Relaxed structures: Fm-3m SrS(100) on R-3m RbSmS2(0001)

5 cells of SrS(100) on 6 of RbSmS2(0001), with [011] along [11-20]; the film is strained by +0.9% and −2.9% in the plane and +0.5% along its normal. The learned potential PET-MAD placed the film on the substrate, for up to three pairs of terminations. DFT then relaxed up to 6 Å on each side of the interface, with the rest of the substrate held and the rest of the film rigid, and the same atoms of each slab alone.

The interface (18 Rb, 66 S, 18 Sm and 30 Sr atoms), relaxed in r2SCAN+rVV10:
132
Lattice="-2.0691 3.5839 0 -18.6223 -10.7516 0 0 0 56" pbc="T T F"
Rb -16.584 -7.187 7.618
Rb -10.377 -3.603 7.618
Rb -4.17 -0.019 7.618
S -14.502 -8.371 9.637
S -8.295 -4.787 9.637
S -2.087 -1.204 9.637
S -18.614 -8.356 9.674
S -12.406 -4.772 9.674
S -6.199 -1.188 9.674
Sm -16.579 -9.57 11.112
Sm -14.471 -5.967 11.058
Sm -10.372 -5.986 11.112
Sm -8.263 -2.383 11.058
Sm -4.164 -2.402 11.112
Sm -2.056 1.201 11.058
S -16.539 -7.157 12.534
S -12.434 -7.176 12.531
S -10.332 -3.573 12.534
S -6.226 -3.592 12.531
S -4.125 0.01 12.534
S -0.019 -0.008 12.531
Rb -18.622 -8.362 14.828
Rb -14.484 -8.362 14.828
Rb -12.415 -4.778 14.828
Rb -8.277 -4.778 14.828
Rb -6.207 -1.195 14.828
Rb -2.069 -1.195 14.828
S -16.553 -9.557 17.138
S -14.484 -5.973 17.138
S -10.346 -5.973 17.138
S -8.277 -2.389 17.138
S -4.138 -2.389 17.138
S -2.069 1.195 17.138
Sm -16.553 -7.168 18.644
Sm -12.415 -7.168 18.644
Sm -10.346 -3.584 18.644
Sm -6.207 -3.584 18.644
Sm -4.138 0 18.644
Sm 0 0 18.644
S -18.622 -8.362 20.15
S -14.484 -8.362 20.15
S -12.415 -4.778 20.15
S -8.277 -4.778 20.15
S -6.207 -1.195 20.15
S -2.069 -1.195 20.15
Rb -16.553 -9.557 22.46
Rb -14.484 -5.973 22.46
Rb -10.346 -5.973 22.46
Rb -8.277 -2.389 22.46
Rb -4.138 -2.389 22.46
Rb -2.069 1.195 22.46
S -18.61 -10.742 24.765
S -16.572 -7.176 24.765
S -12.393 -7.152 24.782
S -10.363 -3.591 24.769
S -6.195 -3.573 24.758
S -4.155 -0.007 24.756
Sm -14.468 -8.35 26.242
Sm -8.258 -4.764 26.243
Sm -2.053 -1.182 26.243
Sm -18.655 -8.378 26.297
Sm -12.433 -4.786 26.317
Sm -6.228 -1.203 26.277
S -8.274 -2.385 27.75
S -16.555 -9.554 27.784
S -14.497 -5.977 27.758
S -10.323 -5.955 27.808
S -4.139 -2.384 27.777
S -2.092 1.184 27.753
Rb -16.541 -7.153 29.734
Rb -4.166 -0.006 29.748
Rb -10.276 -3.535 29.763
S -16.553 -7.092 33.207
Sr -6.208 -3.508 33.17
S -9.129 -2.804 33.209
S -5.357 -0.628 33.208
Sr -17.414 -9.979 33.256
Sr -13.622 -7.789 33.255
S -12.814 -4.933 33.29
S -1.67 1.5 33.29
Sr -9.954 -5.672 33.36
Sr -2.462 -1.346 33.362
S -17.379 -9.956 36.245
S -13.66 -7.809 36.244
Sr -16.554 -7.091 36.23
S -6.209 -3.507 36.21
Sr -9.093 -2.783 36.234
Sr -5.393 -0.647 36.235
S -9.928 -5.655 36.282
Sr -12.837 -4.945 36.268
S -2.489 -1.36 36.283
Sr -1.649 1.514 36.268
Sr -17.382 -9.958 39.269
Sr -13.657 -7.808 39.269
S -16.554 -7.091 39.269
Sr -9.933 -5.657 39.269
S -12.83 -4.941 39.269
Sr -6.208 -3.507 39.269
S -9.105 -2.79 39.269
Sr -2.484 -1.357 39.269
S -5.381 -0.64 39.269
S -1.656 1.51 39.269
S -17.382 -9.958 42.298
S -13.657 -7.808 42.298
Sr -16.554 -7.091 42.298
S -9.933 -5.657 42.298
Sr -12.83 -4.941 42.298
S -6.208 -3.507 42.298
Sr -9.105 -2.79 42.298
S -2.484 -1.357 42.298
Sr -5.381 -0.64 42.298
Sr -1.656 1.51 42.298
Sr -17.376 -9.957 45.328
Sr -13.652 -7.807 45.328
S -16.55 -7.089 45.311
Sr -9.928 -5.656 45.328
S -12.825 -4.938 45.311
Sr -6.203 -3.506 45.328
S -9.101 -2.788 45.311
Sr -2.479 -1.356 45.328
S -5.376 -0.638 45.311
S -1.652 1.512 45.311
S -17.377 -9.959 48.324
S -13.653 -7.809 48.324
Sr -16.549 -7.093 48.277
S -9.928 -5.658 48.324
Sr -12.825 -4.943 48.277
S -6.204 -3.508 48.324
Sr -9.101 -2.792 48.277
S -2.479 -1.358 48.324
Sr -5.376 -0.642 48.277
Sr -1.652 1.508 48.277

The strained slab of Fm-3m SrS(100) alone (30 S and 30 Sr atoms), relaxed in r2SCAN+rVV10:
60
Lattice="-2.0691 3.5839 0 -18.6223 -10.7516 0 0 0 28.8" pbc="T T F"
Sr -17.381 -9.957 6.907
Sr -13.657 -7.806 6.907
S -16.554 -7.089 6.861
Sr -9.932 -5.656 6.907
S -12.829 -4.939 6.861
Sr -6.208 -3.506 6.907
S -9.105 -2.788 6.861
Sr -2.483 -1.356 6.907
S -5.38 -0.638 6.861
S -1.656 1.512 6.861
S -17.385 -9.954 9.873
S -13.66 -7.803 9.873
Sr -16.556 -7.088 9.855
S -9.936 -5.653 9.873
Sr -12.832 -4.937 9.855
S -6.212 -3.503 9.873
Sr -9.107 -2.787 9.855
S -2.487 -1.352 9.873
Sr -5.383 -0.637 9.855
Sr -1.658 1.514 9.855
Sr -17.386 -9.954 12.885
Sr -13.661 -7.804 12.885
S -16.558 -7.087 12.885
Sr -9.937 -5.653 12.885
S -12.834 -4.936 12.885
Sr -6.213 -3.503 12.885
S -9.109 -2.786 12.885
Sr -2.488 -1.353 12.885
S -5.385 -0.636 12.885
S -1.66 1.514 12.885
S -17.386 -9.954 15.914
S -13.661 -7.804 15.914
Sr -16.558 -7.087 15.914
S -9.937 -5.653 15.914
Sr -12.834 -4.936 15.914
S -6.213 -3.503 15.914
Sr -9.109 -2.786 15.914
S -2.488 -1.353 15.914
Sr -5.385 -0.636 15.914
Sr -1.66 1.514 15.914
Sr -17.38 -9.953 18.943
Sr -13.656 -7.802 18.943
S -16.554 -7.085 18.926
Sr -9.931 -5.652 18.943
S -12.829 -4.934 18.926
Sr -6.207 -3.502 18.943
S -9.105 -2.784 18.926
Sr -2.483 -1.351 18.943
S -5.38 -0.634 18.926
S -1.656 1.517 18.926
S -17.381 -9.955 21.939
S -13.657 -7.804 21.939
Sr -16.553 -7.089 21.893
S -9.932 -5.654 21.939
Sr -12.829 -4.938 21.893
S -6.208 -3.504 21.939
Sr -9.105 -2.788 21.893
S -2.483 -1.353 21.939
Sr -5.38 -0.638 21.893
Sr -1.656 1.513 21.893
